Relaxed structures: P31c Si3N4(10-10) on P21/m Bi2In4S9(001)

2 cells of Si3N4(10-10) on 2 of Bi2In4S9(001), with [1-210] along [010]; the film is strained by +1.4% and −0.9% in the plane and −0.1% along its normal. The learned potential PET-MAD placed the film on the substrate, for up to three pairs of terminations. DFT then relaxed up to 6 Å on each side of the interface, with the rest of the substrate held and the rest of the film rigid, and the same atoms of each slab alone.

The interface (16 Bi, 32 In, 96 N, 72 S and 72 Si atoms), relaxed in r2SCAN+rVV10:
288
Lattice="7.8496 0 0 0 11.127 0 0 0 67.2" pbc="T T F"
S 2.934 2.212 7.446
S 6.859 2.212 7.446
S 0.987 8.761 7.961
S 4.912 8.761 7.961
In 0.974 3.622 8.329
In 4.898 3.622 8.329
S 2.939 5.414 8.745
S 6.864 5.414 8.745
Bi 0.988 0.069 8.861
Bi 4.913 0.069 8.861
In 2.947 7.975 9.562
In 6.872 7.975 9.562
S 2.95 10.498 10.521
S 6.874 10.498 10.521
S 0.979 2.996 10.805
S 4.903 2.996 10.805
S 0.984 7.207 11.111
S 4.908 7.207 11.111
In 2.941 4.548 11.19
In 6.866 4.548 11.19
Bi 0.981 10.96 13.236
Bi 4.906 10.96 13.236
S 2.944 1.674 13.581
S 6.868 1.674 13.581
S 2.944 5.205 13.566
S 6.868 5.205 13.566
In 0.981 6.854 13.608
In 4.906 6.854 13.608
S 2.944 8.853 13.958
S 6.868 8.853 13.958
S 0.981 10.969 15.824
S 4.906 10.969 15.824
In 2.944 1.841 16.174
In 6.868 1.841 16.174
S 0.981 3.49 16.216
S 4.906 3.49 16.216
S 0.981 7.021 16.201
S 4.906 7.021 16.201
Bi 2.944 8.863 16.547
Bi 6.868 8.863 16.547
In 0.981 4.766 18.3
In 4.906 4.766 18.3
S 2.944 0.719 18.42
S 6.868 0.719 18.42
S 2.944 6.057 19.09
S 6.868 6.057 19.09
S 0.981 9.226 19.942
S 4.906 9.226 19.942
In 0.981 0.733 20.026
In 4.906 0.733 20.026
S 0.981 3.285 20.414
S 4.906 3.285 20.414
In 2.944 4.758 21.438
In 6.868 4.758 21.438
Bi 2.944 8.914 21.744
Bi 6.868 8.914 21.744
S 2.944 0.433 21.919
S 6.868 0.433 21.919
S 0.981 6.323 22.261
S 4.906 6.323 22.261
S 2.944 3.588 23.72
S 6.868 3.588 23.72
S 0.981 9.478 24.062
S 4.906 9.478 24.062
Bi 0.981 0.997 24.237
Bi 4.906 0.997 24.237
In 0.981 5.153 24.542
In 4.906 5.153 24.542
S 2.944 6.626 25.566
S 6.868 6.626 25.566
S 2.944 0.685 26.038
S 6.868 0.685 26.038
In 2.944 9.178 25.954
In 6.868 9.178 25.954
S 0.981 3.854 26.891
S 4.906 3.854 26.891
S 0.981 9.192 27.561
S 4.906 9.192 27.561
In 2.944 5.145 27.68
In 6.868 5.145 27.68
Bi 0.981 1.049 29.434
Bi 4.906 1.049 29.434
S 2.944 2.89 29.779
S 6.868 2.89 29.779
S 2.944 6.421 29.765
S 6.868 6.421 29.765
In 0.981 8.07 29.807
In 4.906 8.07 29.807
S 2.944 10.069 30.157
S 6.868 10.069 30.157
S 0.981 1.058 32.022
S 4.906 1.058 32.022
In 2.944 3.057 32.372
In 6.868 3.057 32.372
S 0.981 4.706 32.414
S 4.906 4.706 32.414
S 0.981 8.237 32.4
S 4.906 8.237 32.4
Bi 2.944 10.078 32.745
Bi 6.868 10.078 32.745
In 4.95 6.176 34.361
S 7.086 2.165 34.608
In 0.853 5.695 34.612
S 2.843 2.226 34.833
S 2.819 7.061 35.358
S 4.916 10.287 35.384
S 6.923 7.158 35.475
S 0.885 10.366 35.628
In 5.033 1.649 35.819
S 4.957 4.333 36.314
In 0.945 1.645 36.543
S 0.898 4.348 36.797
Bi 2.94 9.591 37.06
In 3.122 5.51 37.471
Bi 6.74 9.924 37.677
In 6.616 5.486 37.768
S 6.549 1.394 37.863
S 4.831 7.277 38.398
S 2.668 0.825 38.497
N 3.006 4.316 39.287
S 0.746 6.566 39.33
N 2.777 9.038 39.444
N 0.278 10.233 39.503
N 5.758 4.463 39.602
N 5.47 10.011 39.657
Si 4.348 8.792 39.964
Si 1.883 10.344 39.955
N 0.378 3.471 40.07
Si 4.345 3.853 40.119
Si 1.62 4.607 40.163
Si 6.857 10.286 40.598
Si 6.939 4.478 40.786
Si 0.025 2.184 41.309
Si 0.013 7.446 41.276
N 6.979 0.637 41.555
N 4.166 3.051 41.622
N 6.946 8.845 41.639
N 6.964 6.011 41.658
N 4.228 8.373 41.658
N 2.058 10.293 41.74
N 1.996 4.721 41.858
N 6.837 3.319 42.02
N 1.525 1.894 42.104
N 1.48 7.468 42.174
Si 2.658 8.739 42.317
Si 2.607 3.194 42.403
Si 5.585 8.662 42.712
Si 1.657 0.358 42.923
Si 5.432 3.133 42.872
Si 1.64 5.952 42.994
Si 6.545 0.377 43.253
Si 6.538 5.872 43.353
N 5.399 10.213 43.525
N 5.33 4.673 43.665
N 0.27 0.096 43.949
N 5.757 1.804 43.912
N 5.897 7.415 43.884
N 0.272 5.599 43.994
N 3.019 8.932 44.029
N 2.933 0.567 44.096
N 3.023 3.349 44.067
N 2.913 6.149 44.135
Si 3.866 4.801 44.537
Si 3.926 10.341 44.475
Si 2.866 1.971 45.1
Si 2.861 7.585 45.09
Si 5.835 1.998 45.625
Si 5.835 7.562 45.625
Si 0.482 0.364 45.661
Si 0.482 5.927 45.661
N 1.312 1.884 45.895
N 1.312 7.448 45.895
N 6.68 0.584 46.181
N 4.2 1.995 46.206
N 6.681 3.366 46.232
N 4.197 4.777 46.21
N 6.68 6.148 46.181
N 4.2 7.558 46.206
N 6.681 8.93 46.232
N 4.197 10.341 46.21
N 1.312 4.667 46.515
N 1.312 10.23 46.515
Si 0.484 3.146 46.75
Si 0.484 8.71 46.75
Si 5.833 4.78 46.787
Si 5.833 10.344 46.787
Si 2.858 4.772 47.318
Si 2.858 10.336 47.318
Si 3.89 1.994 47.911
Si 3.89 7.557 47.911
N 2.98 0.583 48.339
N 2.925 3.358 48.316
N 2.98 6.146 48.339
N 2.925 8.922 48.316
N 0.269 2.815 48.434
N 0.269 8.378 48.434
N 5.904 4.653 48.516
N 5.904 10.217 48.516
N 5.367 1.878 48.826
N 5.367 7.441 48.826
Si 6.54 3.134 49.087
Si 6.54 8.697 49.087
Si 1.632 3.132 49.459
Si 1.632 8.695 49.459
Si 5.56 0.349 49.651
Si 5.56 5.912 49.651
Si 2.614 0.351 50.024
Si 2.614 5.915 50.024
N 1.44 4.66 50.285
N 1.44 10.224 50.285
N 1.983 1.874 50.593
N 1.983 7.438 50.593
N 4.195 0.032 50.672
N 4.195 5.596 50.672
N 6.848 0.575 50.799
N 6.904 3.362 50.773
N 6.848 6.139 50.799
N 6.904 8.926 50.773
Si 7.814 4.774 51.2
Si 7.814 10.337 51.2
Si 6.784 1.99 51.796
Si 6.784 7.554 51.796
Si 1.91 1.998 52.322
Si 1.91 7.562 52.322
Si 4.407 0.364 52.358
Si 4.407 5.927 52.358
N 5.237 1.884 52.593
N 5.237 7.448 52.593
N 2.755 0.584 52.878
N 0.276 1.995 52.903
N 2.756 3.366 52.929
N 0.272 4.777 52.907
N 2.755 6.148 52.878
N 0.276 7.558 52.903
N 2.756 8.93 52.929
N 0.272 10.341 52.907
N 5.237 4.667 53.212
N 5.237 10.23 53.212
Si 4.409 3.146 53.447
Si 4.409 8.71 53.447
Si 1.909 4.78 53.484
Si 1.909 10.344 53.484
Si 6.782 4.772 54.015
Si 6.782 10.336 54.015
Si 7.841 1.946 54.614
Si 7.841 7.51 54.614
N 6.863 3.328 54.973
N 6.863 8.892 54.973
N 6.92 0.543 55.067
N 4.167 2.837 55.115
N 6.92 6.107 55.067
N 4.167 8.4 55.115
N 1.933 4.672 55.228
N 1.933 10.236 55.228
N 1.467 1.802 55.509
N 1.467 7.365 55.509
Si 2.551 3.121 55.719
Si 2.551 8.685 55.719
Si 5.562 3.131 56.076
Si 5.562 8.694 56.076
Si 1.711 0.332 56.492
Si 1.711 5.896 56.492
Si 6.548 0.344 56.753
Si 6.548 5.907 56.753
N 5.409 4.607 56.996
N 5.409 10.171 56.996
N 5.883 1.885 57.205
N 5.883 7.449 57.205
N 2.731 3.357 57.361
N 2.731 8.921 57.361
N 0.27 0.213 57.539
N 0.27 5.777 57.539
N 3.095 0.502 57.668
N 3.095 6.065 57.668
Si 3.903 4.494 57.898
Si 3.903 10.057 57.898
Si 2.884 2.107 58.57
Si 2.884 7.67 58.57
Si 5.677 2.214 58.872
Si 5.677 7.777 58.872
Si 0.296 1.084 59.077
Si 0.296 6.647 59.077
N 4.303 3.136 59.174
N 4.303 8.7 59.174
N 1.602 1.891 59.576
N 1.602 7.455 59.576
N 6.647 1.288 59.774
N 6.647 6.852 59.774

The strained slab of P31c Si3N4(10-10) alone (96 N and 72 Si atoms), relaxed in r2SCAN+rVV10:
168
Lattice="7.8496 0 0 0 11.127 0 0 0 33.6" pbc="T T F"
N 2.739 4.082 6.577
N 2.739 9.645 6.577
N 5.553 4.619 6.756
N 5.553 10.183 6.757
N 0.371 0.331 7.188
N 0.371 5.895 7.188
Si 4.229 3.865 7.282
Si 4.229 9.429 7.282
Si 1.754 4.986 7.478
Si 1.753 10.549 7.478
Si 6.811 4.866 7.787
Si 6.811 10.43 7.788
Si 7.826 1.688 8.442
Si 7.826 7.251 8.441
N 7.024 3.261 8.683
N 7.024 8.824 8.682
N 4.193 2.991 8.807
N 4.193 8.554 8.808
N 6.643 0.559 8.985
N 6.643 6.122 8.985
N 1.954 4.642 9.144
N 1.954 10.206 9.144
N 1.496 1.8 9.329
N 1.496 7.363 9.329
Si 2.624 3.106 9.599
Si 2.623 8.669 9.599
Si 5.636 3.094 9.856
Si 5.637 8.658 9.856
Si 1.636 0.327 10.268
Si 1.636 5.89 10.268
Si 6.471 0.326 10.635
Si 6.471 5.889 10.634
N 5.39 4.566 10.839
N 5.389 10.129 10.839
N 5.857 1.879 11.124
N 5.857 7.443 11.124
N 0.24 0.053 11.233
N 0.24 5.617 11.233
N 2.997 3.295 11.284
N 2.997 8.858 11.284
N 2.936 0.518 11.378
N 2.936 6.082 11.379
Si 3.909 4.698 11.738
Si 3.909 10.262 11.738
Si 2.87 1.957 12.344
Si 2.87 7.52 12.344
Si 0.484 0.364 12.902
Si 5.837 1.999 12.866
Si 0.484 5.928 12.902
Si 5.837 7.563 12.866
N 1.313 1.885 13.136
N 1.313 7.448 13.136
N 6.681 0.585 13.422
N 4.202 1.995 13.447
N 6.681 6.148 13.422
N 4.202 7.559 13.447
N 6.682 3.367 13.472
N 4.199 4.778 13.45
N 6.682 8.931 13.472
N 4.199 10.342 13.45
N 1.314 4.668 13.755
N 1.314 10.231 13.755
Si 0.486 3.147 13.99
Si 5.835 4.781 14.028
Si 0.486 8.711 13.99
Si 5.835 10.345 14.028
Si 2.859 4.773 14.559
Si 2.859 10.337 14.559
Si 3.891 1.995 15.152
Si 3.891 7.558 15.152
N 2.982 0.583 15.579
N 2.926 3.359 15.556
N 2.982 6.147 15.579
N 2.926 8.922 15.556
N 0.27 2.816 15.675
N 0.27 8.379 15.675
N 5.906 4.654 15.757
N 5.906 10.217 15.757
N 5.369 1.878 16.067
N 5.369 7.442 16.067
Si 6.541 3.134 16.328
Si 6.541 8.698 16.328
Si 1.634 3.132 16.699
Si 1.634 8.696 16.699
Si 5.561 0.35 16.892
Si 5.561 5.913 16.892
Si 2.615 0.352 17.265
Si 2.615 5.916 17.265
N 1.442 4.661 17.526
N 1.442 10.225 17.526
N 1.985 1.875 17.834
N 1.985 7.439 17.834
N 4.197 0.033 17.913
N 4.197 5.596 17.913
N 6.85 0.576 18.039
N 6.906 3.363 18.014
N 6.85 6.139 18.039
N 6.906 8.927 18.014
Si 7.815 4.775 18.441
Si 7.815 10.338 18.441
Si 6.786 1.991 19.036
Si 6.786 7.554 19.036
Si 4.409 0.364 19.599
Si 1.912 1.999 19.563
Si 4.409 5.928 19.599
Si 1.912 7.563 19.563
N 5.238 1.885 19.834
N 5.238 7.448 19.834
N 2.756 0.585 20.119
N 0.277 1.995 20.144
N 0.274 4.778 20.148
N 2.756 6.148 20.119
N 0.277 7.559 20.144
N 0.274 10.342 20.148
N 2.757 3.367 20.17
N 2.757 8.931 20.17
N 5.239 4.668 20.453
N 5.239 10.231 20.453
Si 4.41 3.147 20.688
Si 1.91 4.781 20.725
Si 4.41 8.711 20.688
Si 1.91 10.345 20.725
Si 6.784 4.773 21.256
Si 6.784 10.337 21.256
Si 7.842 1.947 21.855
Si 7.842 7.511 21.855
N 6.864 3.329 22.213
N 6.864 8.893 22.213
N 6.922 0.544 22.307
N 6.922 6.108 22.307
N 4.168 2.838 22.355
N 4.168 8.401 22.355
N 1.935 4.673 22.468
N 1.935 10.236 22.468
N 1.469 1.803 22.75
N 1.469 7.366 22.75
Si 2.552 3.122 22.96
Si 2.552 8.685 22.96
Si 5.564 3.132 23.316
Si 5.564 8.695 23.316
Si 1.713 0.333 23.733
Si 1.713 5.896 23.733
Si 6.549 0.344 23.993
Si 6.549 5.908 23.993
N 5.41 4.608 24.237
N 5.41 10.172 24.237
N 5.884 1.886 24.446
N 5.884 7.45 24.446
N 2.732 3.358 24.601
N 2.732 8.921 24.601
N 0.272 0.214 24.78
N 0.272 5.778 24.78
N 3.096 0.503 24.909
N 3.096 6.066 24.909
Si 3.904 4.495 25.138
Si 3.904 10.058 25.138
Si 2.885 2.108 25.811
Si 2.885 7.671 25.811
Si 5.679 2.215 26.113
Si 5.679 7.778 26.113
Si 0.297 1.085 26.317
Si 0.297 6.648 26.317
N 4.304 3.137 26.415
N 4.304 8.701 26.415
N 1.603 1.892 26.817
N 1.603 7.456 26.817
N 6.648 1.289 27.015
N 6.648 6.853 27.015
